Relaxed surfaces of W2Be (I4/mcm)

Miller indices refer to the conventional cell with roughly a = 5.8 Å, c = 4.7 Å. A slab's termination, or an adsorbate's site, needn't be the most stable one. Unless it was free, the lattice is the bulk crystal's, which may come from another functional.

A (310) slab with Be2 beyond the crystal's formula (14 Be and 24 W atoms), relaxed in r2SCAN:
38
Lattice="4.729 0 0 -2.3645 9.0847 0 0 0 26.8238" pbc="T T F"
Be 2.365 5.378 7.975
W 0 1.987 8.724
Be -1.132 7.295 8.705
Be 1.132 7.295 8.705
W 0 5.014 8.755
W 2.365 0.463 9.216
W 2.365 3.289 9.204
W 2.365 5.834 10.309
W 2.365 8.804 10.322
Be 1.186 1.829 10.78
Be 3.543 1.829 10.78
W 0 7.001 10.928
W 0 3.931 10.996
W 2.365 0.271 12.225
W 2.365 3.386 12.246
Be -1.181 5.503 12.46
Be 1.181 5.503 12.46
W 2.365 7.592 12.774
W 0 1.474 12.884
W 0 3.977 13.94
W 0 6.944 14.05
Be -1.184 9.033 14.364
Be 1.184 9.033 14.364
W 2.365 2.065 14.578
W 2.365 5.18 14.599
W 0 1.52 15.828
W 2.365 7.534 15.896
Be 1.186 3.622 16.044
Be 3.543 3.622 16.044
W 0 5.732 16.502
W 0 8.701 16.514
W 2.365 2.162 17.62
W 2.365 4.987 17.608
W 0 0.436 18.069
W 0 3.464 18.1
Be -1.232 7.24 18.119
Be 1.232 7.24 18.119
Be 2.365 0.072 18.849

A (310) slab with Be3 beyond the crystal's formula (14 Be and 22 W atoms), relaxed in r2SCAN:
36
Lattice="4.729 0 0 -2.3645 9.0847 0 0 0 24.4593" pbc="T T F"
Be 1.144 1.94 7.595
Be 3.586 1.94 7.595
W 2.365 5.668 7.605
Be 2.366 8.987 7.836
W 0 4.121 8.044
W 0 6.946 8.174
W 2.365 0.37 9.139
W 2.365 3.383 9.153
Be -1.164 5.432 9.635
Be 1.165 5.432 9.635
W 0 1.531 9.747
W 2.365 7.524 9.73
W 0 7.005 11.032
W 0 3.887 11.074
Be 1.17 0.026 11.258
Be 3.56 0.026 11.258
W 2.365 2.139 11.607
W 2.365 5.13 11.7
W 2.364 7.588 12.76
W 0 1.495 12.853
Be 1.195 3.608 13.201
Be 3.534 3.608 13.201
W 0 5.713 13.427
W 0 8.831 13.386
W 2.364 2.103 14.713
W 2.364 5.195 14.73
Be -1.165 7.287 14.824
Be 1.164 7.287 14.824
W 0 0.251 15.307
W 0 3.264 15.321
W 0 5.772 16.286
W 0 8.597 16.415
Be 2.363 3.731 16.623
Be 1.221 1.694 16.864
Be 3.508 1.694 16.864
W 2.364 7.05 16.854

A (310) slab with Be6 beyond the crystal's formula (16 Be and 20 W atoms), relaxed in r2SCAN:
36
Lattice="4.729 0 0 -2.3645 9.0847 0 0 0 24.4593" pbc="T T F"
Be 1.172 1.891 7.595
Be 3.559 1.89 7.595
Be 2.364 5.672 7.913
Be 2.37 9.037 7.895
W 0 4.045 8.092
W -0.001 6.943 8.272
W 2.365 0.34 9.132
W 2.365 3.285 9.176
Be -1.21 5.382 9.605
Be 1.21 5.382 9.605
W 0.001 1.584 9.739
W 2.364 7.508 9.707
W 0 6.944 11.007
W 0 3.905 11.087
Be 1.154 0.009 11.252
Be 3.575 0.01 11.252
W 2.365 2.121 11.632
W 2.365 5.141 11.67
W 0 1.513 12.828
W 2.364 7.577 12.79
Be 1.211 3.624 13.207
Be 3.518 3.624 13.207
W 0 8.813 13.372
W 0 5.774 13.452
W 2.364 2.05 14.72
W 2.365 5.211 14.752
Be -1.21 7.336 14.855
Be 1.21 7.336 14.855
W 0 0.349 15.283
W -0.001 3.294 15.327
W 0.001 5.776 16.188
W 0 8.673 16.367
Be 2.365 7.046 16.546
Be 2.359 3.681 16.564
Be 1.193 1.743 16.864
Be 3.535 1.744 16.864

A (310) slab with Be4 beyond the crystal's formula (14 Be and 20 W atoms), relaxed in r2SCAN:
34
Lattice="4.729 0 0 -2.3645 9.0847 0 0 0 25.0505" pbc="T T F"
Be 2.365 5.378 8.014
Be 2.365 8.972 7.994
W 0 2.151 8.695
Be -1.162 7.249 8.709
Be 1.162 7.249 8.709
W 0 5 8.79
W 2.365 0.41 9.127
W 2.365 3.319 9.277
W 2.365 5.776 10.38
W 2.365 8.714 10.358
Be 1.165 1.79 10.739
Be 3.564 1.79 10.739
W 0 6.979 10.907
W 0 3.903 11.041
W 2.365 0.289 12.187
W 2.365 3.299 12.267
Be -1.179 5.451 12.525
Be 1.179 5.451 12.525
W 2.365 7.603 12.783
W 0 1.528 12.864
W 0 6.998 14.009
W 0 3.922 14.143
Be 1.2 0.027 14.312
Be 3.529 0.027 14.312
W 2.365 2.187 14.693
W 2.365 5.126 14.671
W 2.365 7.583 15.773
W 0 1.407 15.923
Be 1.162 3.653 16.342
Be 3.567 3.653 16.342
W 0 5.902 16.261
W 0 8.751 16.356
Be 2.365 5.524 17.036
Be 2.365 1.929 17.057

A (310) slab with Be beyond the crystal's formula (26 Be and 50 W atoms), relaxed in r2SCAN:
76
Lattice="9.3873 0 0 2.3823 9.1531 0 0 0 26.8238" pbc="T T F"
W 6.875 5.54 7.674
Be 5.826 0.926 7.979
Be 7.952 1.644 8.696
W 6.047 3.326 8.684
Be 8.549 3.856 8.678
W 3.126 4.068 8.721
Be 9.157 6.199 8.681
W 7.226 7.877 8.684
Be 9.711 8.411 8.697
W 4.327 8.655 8.726
W 3.783 1.462 9.204
W 1.034 2.178 9.24
W 4.933 6.043 9.228
W 2.217 6.749 9.237
W 9.11 0.074 10.316
W 6.235 0.817 10.339
W 10.307 4.644 10.333
W 7.418 5.4 10.306
Be 2.073 0.677 10.779
Be 2.674 2.974 10.779
Be 3.243 5.238 10.79
Be 3.848 7.576 10.79
W 7.955 2.825 10.917
W 9.145 7.382 10.923
W 5.011 3.591 10.99
W 6.195 8.153 10.992
W 3.877 1.434 12.24
W 0.864 2.216 12.219
W 5.058 6.013 12.232
W 2.052 6.798 12.222
Be 6.218 2.05 12.461
Be 6.813 4.339 12.462
Be 7.409 6.618 12.462
Be 8.006 8.907 12.461
W 7.946 0.376 12.781
W 9.139 4.95 12.786
W 2.618 4.203 12.886
W 3.808 8.784 12.889
W 5.04 3.577 13.938
W 6.231 8.15 13.935
W 7.906 2.83 14.038
W 9.099 7.404 14.043
Be 9.635 1.162 14.362
Be 10.231 3.441 14.362
Be 10.827 5.73 14.363
Be 11.421 8.026 14.363
W 5.606 0.982 14.602
W 2.599 1.767 14.592
W 6.794 5.564 14.605
W 3.78 6.346 14.584
W 2.647 4.19 15.834
W 3.845 8.781 15.832
W 7.9 0.398 15.901
W 9.09 4.956 15.907
Be 3.809 0.204 16.034
Be 4.415 2.542 16.034
Be 4.983 4.806 16.045
Be 5.584 7.103 16.045
W 9.627 2.38 16.518
W 6.737 3.136 16.491
W 10.81 6.963 16.485
W 7.935 7.706 16.508
W 5.441 1.031 17.587
W 2.724 1.737 17.595
W 6.623 5.602 17.584
W 3.874 6.318 17.62
Be 7.888 1.581 18.143
W 4.531 3.712 18.103
Be 8.496 3.925 18.146
W 1.611 4.455 18.14
Be 9.092 6.136 18.127
W 5.713 8.278 18.098
Be 9.716 8.522 18.127
W 2.814 9.056 18.14
Be 1.832 6.854 18.845
W 0.782 2.24 19.15

A (310) slab with Be5 beyond the crystal's formula (26 Be and 42 W atoms), relaxed in r2SCAN:
68
Lattice="9.3873 0 0 2.3823 9.1531 0 0 0 25.0505" pbc="T T F"
W 6.849 5.546 7.716
Be 9.29 0.037 8.02
Be 5.832 0.928 7.994
Be 10.479 4.589 8.022
Be 7.899 1.63 8.689
W 6.031 3.324 8.728
Be 8.506 3.877 8.681
W 3.323 4.024 8.675
Be 9.107 6.195 8.68
W 7.214 7.892 8.724
Be 9.675 8.46 8.689
W 4.494 8.6 8.681
W 0.979 2.188 9.144
W 2.163 6.768 9.149
W 3.814 1.448 9.261
W 4.962 6.039 9.311
W 9.012 0.099 10.359
W 6.178 0.836 10.392
W 10.197 4.675 10.365
W 7.391 5.407 10.357
Be 2.028 0.664 10.725
Be 2.639 3.011 10.721
Be 3.189 5.221 10.738
Be 3.812 7.613 10.742
W 7.947 2.821 10.909
W 9.134 7.393 10.908
W 4.978 3.605 11.041
W 6.162 8.154 11.044
W 0.89 2.213 12.187
W 2.081 6.786 12.188
W 3.787 1.458 12.251
W 4.973 6.035 12.262
Be 6.165 2.065 12.526
Be 6.768 4.342 12.524
Be 7.366 6.637 12.525
Be 7.949 8.923 12.526
W 7.96 0.372 12.789
W 9.145 4.949 12.799
W 2.655 4.195 12.864
W 3.847 8.774 12.863
W 7.955 2.802 14.009
W 9.152 7.407 14.006
W 4.986 3.586 14.142
W 6.18 8.167 14.143
Be 0.356 1.187 14.312
Be 0.906 3.396 14.329
Be 1.517 5.743 14.326
Be 2.115 7.947 14.308
W 5.542 1 14.693
W 2.735 1.732 14.685
W 6.754 5.571 14.659
W 3.92 6.308 14.691
W 7.97 0.368 15.739
W 9.118 4.96 15.789
W 2.566 4.22 15.906
W 3.764 8.792 15.901
W 6.901 3.083 16.323
W 8.101 7.668 16.326
Be 3.825 0.213 16.37
W 9.609 2.383 16.375
Be 4.427 2.53 16.37
Be 5.034 4.778 16.361
W 10.821 6.96 16.37
Be 5.639 7.1 16.362
Be 2.453 1.818 17.028
Be 3.642 6.37 17.031
Be 7.1 5.479 17.056
W 6.084 0.861 17.334

A (310) slab with Be12 beyond the crystal's formula (20 Be and 16 W atoms), relaxed in r2SCAN:
36
Lattice="4.729 0 0 -2.3645 9.0847 0 0 0 24.4593" pbc="T T F"
Be 1.277 1.964 7.729
Be 3.452 1.964 7.729
Be 0 0.052 7.937
Be 2.365 5.491 7.989
Be 0 3.776 8.524
Be 0 7.059 8.562
W 2.365 0.326 9.165
W 2.365 3.385 9.295
Be -1.087 5.421 9.527
Be 1.087 5.421 9.527
W 0 1.601 9.75
W 2.365 7.54 9.71
W 0 6.951 11.03
W 0 3.935 11.107
Be -1.231 9.075 11.258
Be 1.231 9.075 11.258
W 2.365 2.095 11.615
W 2.365 5.184 11.628
W 0 1.539 12.844
W 2.365 7.534 12.831
Be 1.231 3.643 13.201
Be 3.498 3.643 13.201
W 0 5.767 13.429
W 0 8.783 13.353
W 2.365 2.033 14.71
W 2.365 5.178 14.749
Be -1.087 7.297 14.933
Be 1.087 7.297 14.933
W 0 0.249 15.165
W 0 3.308 15.294
Be 0 5.659 15.898
Be 0 8.943 15.936
Be 2.365 3.582 16.523
Be 2.365 7.227 16.471
Be 1.088 1.67 16.73
Be 3.641 1.67 16.73

A (310) slab (12 Be and 24 W atoms), relaxed in r2SCAN:
36
Lattice="4.729 0 0 -2.3645 9.0847 0 0 0 24.4593" pbc="T T F"
Be 1.141 2.015 7.48
Be 3.589 2.015 7.48
W 2.365 5.661 7.581
W 2.367 8.816 7.674
W 0.001 4.171 8.051
W 0.001 6.897 8.187
W 2.364 0.403 8.949
W 2.365 3.359 9.162
W 0 1.56 9.648
Be -1.195 5.429 9.656
Be 1.196 5.429 9.656
W 2.365 7.53 9.779
W 0 3.851 11.073
W 0 7.002 11.062
Be 1.208 0.061 11.212
Be 3.521 0.061 11.212
W 2.365 2.173 11.628
W 2.365 5.092 11.736
W 2.364 7.627 12.723
W 0 1.46 12.832
Be 1.157 3.572 13.247
Be 3.572 3.572 13.247
W 0 5.717 13.398
W 0 8.868 13.386
W 2.365 5.188 14.68
W 2.365 2.074 14.812
Be -1.196 7.29 14.803
Be 1.195 7.289 14.803
W 0 0.275 15.298
W 0 3.231 15.51
W -0.001 5.822 16.272
W -0.001 8.548 16.408
W 2.362 3.902 16.785
W 2.364 7.057 16.878
Be 1.223 1.619 16.979
Be 3.505 1.619 16.979

A (310) slab with Be beyond the crystal's formula (12 Be and 22 W atoms), relaxed in r2SCAN:
34
Lattice="4.729 0 0 -2.3645 9.0847 0 0 0 25.0505" pbc="T T F"
W 2.365 5.235 7.686
Be 2.365 8.957 8.011
W 0 2.161 8.682
W 0 5.026 8.695
Be -1.182 7.248 8.685
Be 1.182 7.248 8.685
W 2.365 0.403 9.128
W 2.365 3.298 9.277
W 2.365 5.788 10.371
W 2.365 8.694 10.369
Be 1.14 1.779 10.734
Be 3.589 1.779 10.734
W 0 6.987 10.92
W 0 3.911 11.031
W 2.365 0.309 12.188
W 2.365 3.3 12.246
Be -1.176 5.451 12.525
Be 1.176 5.451 12.525
W 2.365 7.601 12.805
W 0 1.508 12.863
W 0 6.99 14.02
W 0 3.915 14.13
Be 1.225 0.038 14.317
Be 3.504 0.038 14.317
W 2.365 2.208 14.681
W 2.365 5.113 14.68
W 2.365 7.603 15.773
W 0 1.414 15.922
Be 1.182 3.654 16.365
Be 3.547 3.654 16.365
W 0 5.875 16.355
W 0 8.741 16.368
Be 2.365 1.944 17.039
W 2.365 5.667 17.364

A (310) slab with Be9 beyond the crystal's formula (18 Be and 18 W atoms), relaxed in r2SCAN:
36
Lattice="4.729 0 0 -2.3645 9.0847 0 0 0 24.4593" pbc="T T F"
Be 1.204 1.842 7.608
Be 3.525 1.843 7.611
Be 2.365 9.032 7.95
Be 2.365 5.758 7.996
W 0 3.927 8.096
Be 0 6.873 8.49
W 2.364 3.348 9.147
W 2.364 0.308 9.161
Be -1.127 5.438 9.59
Be 1.127 5.438 9.59
W 0.001 1.583 9.739
W 2.365 7.553 9.785
W -0.001 3.896 11.086
W 0.001 7.027 11.062
Be 1.153 0.037 11.263
Be 3.577 0.037 11.263
W 2.365 2.139 11.602
W 2.364 5.122 11.681
W 2.365 7.597 12.778
W 0 1.495 12.858
Be 1.212 3.597 13.196
Be 3.517 3.597 13.197
W -0.001 5.692 13.397
W 0.001 8.823 13.373
W 2.364 2.051 14.72
W 2.364 5.166 14.674
Be -1.127 7.281 14.869
Be 1.127 7.281 14.869
W 0 0.286 15.312
W 0 3.326 15.299
Be 0 5.846 15.97
W 0 8.792 16.363
Be 2.364 3.687 16.51
Be 2.364 6.961 16.464
Be 3.568 1.791 16.849
Be 1.161 1.792 16.851

A (310) slab with Be8 beyond the crystal's formula (18 Be and 20 W atoms), relaxed in r2SCAN:
38
Lattice="4.729 0 0 -2.3645 9.0847 0 0 0 25.6416" pbc="T T F"
Be 1.212 0.078 7.505
Be 3.518 0.078 7.505
Be 0 1.785 8.231
Be 0 5.32 8.291
Be 1.198 3.636 9.002
Be 3.531 3.636 9.003
W 0 7.561 8.994
W 2.365 1.474 9.059
W 2.365 5.874 9.397
W 2.365 8.744 9.562
W 0 2.149 10.655
W 0 5.072 10.663
Be -1.19 7.214 11.033
Be 1.191 7.214 11.033
W 2.365 3.365 11.208
W 2.365 0.235 11.329
W 2.365 5.719 12.517
W 2.365 8.745 12.545
Be 1.19 1.817 12.821
Be 3.539 1.817 12.821
W 0 3.973 13.097
W 0 7 13.125
W 2.364 3.398 14.312
W 2.364 0.269 14.434
Be -1.174 5.505 14.608
Be 1.174 5.505 14.608
W 0 1.485 14.986
W 2.365 7.647 14.979
W -0.001 3.974 16.079
W 0 6.845 16.245
W 2.364 2.159 16.583
W 2.364 5.158 16.647
Be -1.167 9.083 16.639
Be 1.166 9.083 16.639
Be 0 1.849 17.41
Be 2.365 7.398 17.351
Be 1.211 3.556 18.136
Be 3.517 3.556 18.136

A (310) slab with Be9 beyond the crystal's formula (18 Be and 18 W atoms), relaxed in r2SCAN:
36
Lattice="4.729 0 0 -2.3645 9.0847 0 0 0 24.4593" pbc="T T F"
Be 1.22 1.947 7.593
Be 3.509 1.947 7.593
W 2.365 8.853 7.748
Be 2.365 5.96 7.903
Be 0 3.765 8.508
Be 0 6.989 8.464
W 2.365 0.306 9.033
W 2.365 3.266 9.24
Be -1.137 5.368 9.478
Be 1.137 5.368 9.478
W 0 1.549 9.661
W 2.365 7.525 9.828
W 0 6.901 11.026
W 0 3.901 11.075
Be 1.19 0.008 11.264
Be 3.539 0.008 11.264
W 2.365 2.136 11.625
W 2.365 5.152 11.618
W 0 1.498 12.834
W 2.365 7.566 12.842
Be 1.174 3.626 13.195
Be 3.555 3.626 13.195
W 0 5.817 13.434
W 0 8.818 13.384
W 2.365 5.193 14.632
W 2.365 2.085 14.798
Be -1.137 7.35 14.982
Be 1.137 7.35 14.982
W 0 0.367 15.219
W 0 3.328 15.426
Be 0 5.73 15.996
Be 0 8.953 15.951
Be 2.365 6.758 16.557
W 2.365 3.866 16.712
Be 1.144 1.687 16.866
Be 3.585 1.687 16.866

A (310) slab with W2 beyond the crystal's formula (24 Be and 50 W atoms), relaxed in r2SCAN:
74
Lattice="4.729 0 0 0 18.1693 0 0 0 26.8238" pbc="T T F"
W 0 14.357 7.657
Be 1.137 7.42 8.687
Be 3.592 7.42 8.687
W 2.365 11.104 8.73
W 2.365 14.165 8.663
Be 1.203 16.432 8.657
Be 3.526 16.432 8.657
W 0 2.017 8.754
W 0 5.121 8.852
W 2.365 0.499 9.239
W 0 9.577 9.232
W 0 12.372 9.234
W 2.365 3.251 9.363
W 2.365 5.83 10.159
W 2.365 8.81 10.333
W 0 14.93 10.279
W 0 17.889 10.329
Be 1.166 1.796 10.826
Be 3.563 1.796 10.826
Be 1.207 10.91 10.8
Be 3.522 10.91 10.8
W 0 6.995 10.863
W 2.365 16.089 10.898
W 0 3.902 10.985
W 2.365 13.027 10.97
W 0 9.329 12.217
W 0 12.477 12.228
W 2.365 0.254 12.258
W 2.365 3.358 12.252
Be 1.213 5.503 12.424
Be 3.516 5.503 12.424
Be 1.18 14.598 12.429
Be 3.549 14.598 12.429
W 2.365 7.621 12.804
W 0 16.695 12.792
W 0 1.459 12.911
W 2.365 10.553 12.898
W 0 3.983 13.926
W 2.365 13.077 13.913
W 0 6.914 14.02
W 2.365 16.01 14.031
Be 1.152 9.033 14.4
Be 3.577 9.033 14.4
Be 1.185 18.107 14.395
Be 3.544 18.107 14.395
W 2.365 2.058 14.596
W 2.365 5.206 14.607
W 0 11.177 14.572
W 0 14.281 14.565
W 2.365 10.634 15.838
W 0 1.508 15.854
W 0 16.616 15.926
Be 1.158 3.625 16.024
Be 3.571 3.625 16.024
W 2.365 7.541 15.961
Be 1.198 12.74 15.998
Be 3.531 12.74 15.998
W 0 5.725 16.491
W 2.365 14.816 16.495
W 2.365 17.774 16.545
W 0 8.706 16.665
W 0 11.284 17.461
W 2.365 2.164 17.59
W 2.365 4.959 17.592
W 0 14.036 17.585
W 2.365 9.415 17.972
W 0 3.431 18.094
Be 1.228 7.116 18.137
Be 3.501 7.116 18.137
W 2.365 12.519 18.07
W 0 0.37 18.161
Be 1.162 16.273 18.167
Be 3.567 16.273 18.167
W 2.365 0.179 19.166

A (310) slab with W2 beyond the crystal's formula (12 Be and 26 W atoms), relaxed in r2SCAN:
38
Lattice="4.729 0 0 -2.3645 9.0847 0 0 0 26.8238" pbc="T T F"
W 2.364 5.259 7.664
W 0 2.013 8.729
W 0 5.055 8.663
Be -1.159 7.314 8.673
Be 1.159 7.314 8.673
W 2.364 0.458 9.241
W 2.365 3.276 9.232
W 2.365 5.824 10.304
W 2.365 8.805 10.325
Be 1.157 1.825 10.79
Be 3.572 1.825 10.79
W 0 6.993 10.916
W 0 3.944 10.983
W 2.365 0.278 12.219
W 2.365 3.385 12.233
Be -1.19 5.504 12.453
Be 1.19 5.504 12.453
W 2.365 7.607 12.789
W 0 1.47 12.894
W 0 3.981 13.93
W 0 6.928 14.035
Be -1.174 9.032 14.371
Be 1.174 9.032 14.371
W 2.364 2.066 14.591
W 2.364 5.173 14.605
W 0 1.507 15.841
W 2.364 7.543 15.907
Be 1.157 3.626 16.033
Be 3.572 3.626 16.033
W 0 5.73 16.499
W 0 8.712 16.52
W 2.364 2.175 17.592
W 2.365 4.993 17.583
W 0 3.437 18.095
W 0 0.396 18.16
Be -1.205 7.221 18.151
Be 1.205 7.221 18.151
W 2.365 0.191 19.16

A (310) slab with W6 beyond the crystal's formula (22 Be and 50 W atoms), relaxed in r2SCAN:
72
Lattice="9.3873 0 0 2.3823 9.1531 0 0 0 24.4593" pbc="T T F"
W 2.048 0.68 7.351
W 5.956 0.873 7.533
Be 3.88 7.428 7.51
W 11.256 9.052 7.505
Be 2.769 3.117 7.615
W 10.104 4.657 7.559
Be 3.322 5.181 7.623
W 7.375 5.402 7.571
W 5.163 3.523 8.044
W 6.325 8.128 8.031
W 7.844 2.706 8.08
W 9.062 7.508 8.069
W 0.906 2.337 9.042
W 2.074 6.702 9.047
W 5.066 5.995 9.143
W 3.812 1.48 9.192
Be 6.157 2.015 9.618
Be 6.801 4.323 9.594
Be 7.386 6.635 9.598
W 3.847 8.776 9.647
Be 7.951 8.964 9.615
W 7.935 0.372 9.783
W 9.13 4.958 9.799
W 2.729 4.189 9.856
W 9.15 7.411 11.047
W 6.13 8.177 11.025
W 7.96 2.798 11.056
W 5.017 3.592 11.056
Be 0.352 1.153 11.234
Be 0.922 3.406 11.284
Be 1.523 5.741 11.282
Be 2.132 7.964 11.253
W 2.665 1.744 11.63
W 3.879 6.313 11.592
W 5.524 0.988 11.72
W 6.746 5.593 11.699
W 7.975 0.385 12.739
W 9.136 4.933 12.761
W 3.829 8.782 12.83
W 2.616 4.214 12.867
Be 3.76 0.219 13.225
Be 4.363 2.562 13.207
Be 4.972 4.785 13.178
Be 5.572 7.12 13.175
W 9.752 2.349 13.435
W 6.732 3.115 13.412
W 10.865 6.934 13.403
W 7.922 7.728 13.403
W 3.766 6.337 14.604
W 5.565 1.001 14.676
W 6.752 5.568 14.66
Be 7.931 1.562 14.844
W 2.648 1.75 14.812
Be 9.725 8.511 14.842
Be 8.496 3.891 14.862
Be 9.081 6.203 14.866
W 1.429 4.531 15.317
W 2.682 9.046 15.267
W 4.421 3.824 15.412
W 5.589 8.189 15.418
W 9.557 2.398 16.428
W 6.82 3.018 16.39
W 10.719 7.003 16.416
W 8.037 7.821 16.379
Be 3.172 5.345 16.836
Be 3.726 7.409 16.845
W 7.543 0.499 16.926
Be 2.615 3.098 16.95
W 8.506 5.124 16.888
W 5.778 5.869 16.9
W 4.625 1.474 16.954
W 2.064 0.693 17.108
